Relaxed structures: Fm-3m Xe(111) on R3m InGaZnO4(11-20)

6 cells of Xe(111) on 2 of InGaZnO4(11-20), with [01-1] along [1-10-1]; the film is strained by +2.2% and −1.1% in the plane and +0.0% along its normal. The learned potential PET-MAD placed the film on the substrate, for up to three pairs of terminations. DFT then relaxed up to 6 Å on each side of the interface, with the rest of the substrate held and the rest of the film rigid, and the same atoms of each slab alone.

The interface (Ga22In22O88Xe36Zn22), relaxed in r2SCAN+rVV10:
190
Lattice="1.911 8.5737 0 -11.4659 0 0 0 0 51.2" pbc="T T F"
O -7.577 4.18 6.746
O -1.844 4.18 6.746
O -7.63 7.833 6.776
O -1.897 7.833 6.776
O -5.42 2.14 6.856
O 0.313 2.14 6.856
O -9.683 5.733 6.889
O -3.95 5.733 6.889
In -9.531 3.436 7.003
In -3.798 3.436 7.003
Ga -7.837 6.018 7.017
Ga -2.104 6.018 7.017
Zn -11.1 0.28 7.115
Zn -5.367 0.28 7.115
O -8.553 2 8.416
O -2.82 2 8.416
In -6.665 3.05 8.417
In -0.932 3.05 8.417
O -4.706 8.067 8.384
O 1.027 8.067 8.384
Zn -6.638 8.566 8.398
Zn -0.905 8.566 8.398
Ga -4.809 6.088 8.498
Ga 0.924 6.088 8.498
O -6.696 6.097 8.561
O -0.963 6.097 8.561
O -4.853 4.138 8.73
O 0.88 4.138 8.73
O -5.755 1.94 10.146
O -0.022 1.94 10.146
O -7.678 4.095 10.14
O -1.945 4.095 10.14
O -7.597 8.072 10.11
O -1.864 8.072 10.11
In -9.554 2.963 10.173
In -3.821 2.963 10.173
Ga -7.65 6.053 10.177
Ga -1.917 6.053 10.177
O -9.55 6.177 10.155
O -3.817 6.177 10.155
Zn -9.534 8.552 10.166
Zn -3.801 8.552 10.166
Zn -8.599 0.006 11.803
Zn -2.867 0.006 11.803
O -8.599 1.974 11.803
O -2.867 1.974 11.803
In -6.688 3.033 11.803
In -0.956 3.033 11.803
O -10.51 4.107 11.803
O -4.777 4.107 11.803
O -6.688 6.074 11.803
Ga -4.777 6.055 11.803
O -0.956 6.074 11.803
Ga 0.956 6.055 11.803
O -4.777 8.024 11.803
O 0.956 8.024 11.803
Zn -5.733 0.006 13.458
Zn 0 0.006 13.458
O -5.733 1.974 13.458
O 0 1.974 13.458
In -9.555 3.033 13.458
In -3.822 3.033 13.458
O -7.644 4.107 13.458
O -1.911 4.107 13.458
O -9.555 6.074 13.458
Ga -7.644 6.055 13.458
O -3.822 6.074 13.458
Ga -1.911 6.055 13.458
O -7.644 8.024 13.458
O -1.911 8.024 13.458
Zn -8.599 0.006 15.113
Zn -2.867 0.006 15.113
O -8.599 1.974 15.113
O -2.867 1.974 15.113
In -6.688 3.033 15.113
In -0.956 3.033 15.113
O -10.51 4.107 15.113
O -4.777 4.107 15.113
O -6.688 6.074 15.113
Ga -4.777 6.055 15.113
O -0.956 6.074 15.113
Ga 0.956 6.055 15.113
O -4.777 8.024 15.113
O 0.956 8.024 15.113
Zn -5.733 0.006 16.767
Zn 0 0.006 16.767
O -5.733 1.974 16.767
O 0 1.974 16.767
In -9.555 3.033 16.767
In -3.822 3.033 16.767
O -7.644 4.107 16.767
O -1.911 4.107 16.767
O -9.555 6.074 16.767
Ga -7.644 6.055 16.767
O -3.822 6.074 16.767
Ga -1.911 6.055 16.767
O -7.644 8.024 16.767
O -1.911 8.024 16.767
Zn -8.599 0.006 18.422
Zn -2.867 0.006 18.422
O -8.599 1.974 18.422
O -2.867 1.974 18.422
In -6.688 3.033 18.422
In -0.956 3.033 18.422
O -10.51 4.107 18.422
O -4.777 4.107 18.422
O -6.688 6.074 18.422
Ga -4.777 6.055 18.422
O -0.956 6.074 18.422
Ga 0.956 6.055 18.422
O -4.777 8.024 18.422
O 0.956 8.024 18.422
Ga -7.652 6.053 20.048
Ga -1.918 6.053 20.048
O -5.756 1.944 20.079
O -0.025 1.946 20.08
In -9.554 2.961 20.056
In -3.82 2.962 20.054
O -7.676 4.095 20.084
O -1.943 4.095 20.087
O -9.552 6.175 20.071
O -3.818 6.174 20.071
O -7.601 8.067 20.114
O -1.866 8.068 20.116
Zn -9.536 8.56 20.063
Zn -3.803 8.558 20.06
O -4.847 4.136 21.505
O 0.889 4.137 21.509
O -6.694 6.097 21.663
Ga -4.81 6.085 21.727
O -0.961 6.096 21.663
Ga 0.926 6.086 21.73
Zn -8.558 0 21.828
Zn -2.817 0.003 21.826
O -8.565 2.001 21.818
O -2.828 2.005 21.823
In -6.671 3.043 21.801
In -0.933 3.046 21.806
O -4.715 8.064 21.836
O 1.02 8.066 21.838
Zn -11.119 0.272 23.132
Zn -5.375 0.277 23.103
In -9.536 3.429 23.236
In -3.804 3.433 23.228
Ga -7.832 6.014 23.209
Ga -2.1 6.015 23.207
O -9.676 5.742 23.338
O -3.945 5.74 23.334
O -5.432 2.134 23.367
O 0.303 2.137 23.372
O -7.634 7.83 23.447
O -1.899 7.833 23.445
O -7.575 4.177 23.462
O -1.842 4.181 23.475
Xe -8.097 1.426 25.941
Xe 1.019 8.489 26.143
Xe 0.186 4.271 26.402
Xe -3.942 2.816 26.571
Xe -7.137 5.745 26.602
Xe -3.065 7.127 26.681
Xe -10.59 1.807 29.908
Xe -3.216 0.448 30.082
Xe -6.517 3.235 30.061
Xe -2.318 4.677 30.116
Xe -9.684 6.121 30.052
Xe -5.499 7.562 30.115
Xe -5.76 0.837 33.62
Xe -1.619 2.266 33.62
Xe -8.945 3.695 33.62
Xe -4.804 5.124 33.62
Xe -0.664 6.553 33.62
Xe -7.989 7.982 33.62
Xe -8.202 1.313 37.155
Xe -4.061 2.742 37.155
Xe 0.079 4.171 37.155
Xe -7.246 5.6 37.155
Xe -3.106 7.029 37.155
Xe 1.035 8.458 37.155
Xe -3.35 0.318 40.766
Xe -10.676 1.746 40.766
Xe -6.535 3.175 40.766
Xe -2.395 4.604 40.766
Xe -9.72 6.033 40.766
Xe -5.58 7.462 40.766
Xe -5.788 0.8 44.372
Xe -1.648 2.229 44.372
Xe -8.973 3.658 44.372
Xe -4.833 5.087 44.372
Xe -0.692 6.516 44.372
Xe -8.018 7.944 44.372

The strained slab of Fm-3m Xe(111) alone (Xe36), relaxed in r2SCAN+rVV10:
36
Lattice="1.911 8.5737 0 -11.4659 0 0 0 0 32" pbc="T T F"
Xe -4.009 2.812 7.042
Xe 0.135 4.248 7.027
Xe -3.058 7.1 7.042
Xe 1.088 8.531 7.036
Xe -8.153 1.38 7.054
Xe -7.195 5.664 7.051
Xe -3.286 0.412 10.636
Xe -10.621 1.839 10.633
Xe -6.476 3.262 10.639
Xe -2.336 4.703 10.633
Xe -9.662 6.123 10.63
Xe -5.524 7.551 10.637
Xe -5.774 0.827 14.221
Xe -1.633 2.256 14.221
Xe -8.959 3.684 14.221
Xe -4.818 5.113 14.221
Xe -0.678 6.542 14.221
Xe -8.003 7.971 14.221
Xe -8.215 1.303 17.756
Xe -4.075 2.732 17.756
Xe 0.065 4.161 17.756
Xe -7.26 5.59 17.756
Xe -3.119 7.019 17.756
Xe 1.021 8.448 17.756
Xe -3.364 0.307 21.367
Xe -10.69 1.736 21.367
Xe -6.549 3.165 21.367
Xe -2.409 4.594 21.367
Xe -9.734 6.023 21.367
Xe -5.594 7.452 21.367
Xe -5.802 0.789 24.973
Xe -1.661 2.218 24.973
Xe -8.987 3.647 24.973
Xe -4.846 5.076 24.973
Xe -0.706 6.505 24.973
Xe -8.031 7.934 24.973
